Relaxed point defects in BaWS4 (Pnma)

Each is one defect in a periodic cell, named by the atoms that it adds and removes. Nearby atoms may have rearranged, and its site needn't be the most stable one. Unless it was free, the lattice is the bulk crystal's, which may come from another functional.

One W vacancy (Ba12S48W11), relaxed in r2SCAN:
71
Lattice="0 6.787 -9.4761 10.6273 13.5741 -9.4761 10.6273 6.787 -28.4282" pbc="T T T"
S 17.273 20.2 -41.156
W 16.952 22.196 -40.264
S 18.56 22.727 -38.871
S 17.438 19.75 -37.432
Ba 12.848 16.244 -36.338
W 15.658 19.091 -36.347
S 15.895 17.034 -35.642
Ba 18.059 22.505 -35.625
W 9.799 12.452 -34.701
S 15.347 20.453 -34.672
S 18.691 19.922 -33.567
S 11.37 11.908 -33.27
S 12.968 15.36 -33.153
S 11.093 15.879 -32.442
S 16.949 16.881 -32.405
Ba 13.732 17.98 -31.529
Ba 13.973 12.741 -31.441
S 16.259 19.952 -31.186
Ba 8.867 12.048 -30.58
S 11.202 15.981 -30.412
S 11.788 10.028 -30.082
S 14.983 15.429 -29.827
S 11.43 14.071 -29.64
S 13.625 18.189 -28.241
S 13.849 12.347 -28.139
S 9.921 10.88 -27.326
W 15.177 18.64 -26.771
Ba 12.664 15.312 -26.578
S 10.366 7.311 -26.542
S 9.644 14.183 -25.952
W 10.047 12.087 -25.492
S 15.217 16.964 -25.353
S 12.122 11.992 -24.805
S 11.792 18.028 -24.641
S 8.593 11.304 -24.049
S 12.879 15.256 -22.909
S 9.304 15.37 -22.55
S 5.822 9.965 -22.229
W 11.19 14.93 -21.569
S 11.198 12.829 -20.871
W 5.874 8.329 -20.764
Ba 8.279 11.676 -20.675
S 10.854 20.027 -20.518
S 7.882 8.361 -19.837
S 11.364 16.319 -19.85
S 4.327 8.679 -19.278
S 7.459 14.762 -19.237
S 6.549 5.274 -18.156
S 6.111 11.583 -18.081
S 9.931 10.287 -18.043
S 10.097 13.712 -17.193
Ba 6.719 8.583 -16.856
S 9.306 17.426 -16.942
W 10.028 11.674 -16.339
S 4.081 6.921 -16.21
Ba 12.133 15.852 -16.134
Ba 7.437 14.663 -15.764
S 4.41 10.287 -15.205
S 8.226 11.476 -15.096
S 9.846 15.459 -13.775
S 2.549 7.646 -13.397
S 5.905 6.602 -12.667
S 5.542 10.119 -11.863
Ba 3.131 4.725 -11.629
W 5.677 8.084 -11.066
Ba 8.516 10.915 -10.909
S 3.872 7.569 -9.958
S 2.481 4.841 -8.37
W 4.373 5.046 -7.29
S 4.408 6.987 -6.267
W 0.752 1.395 -2.819
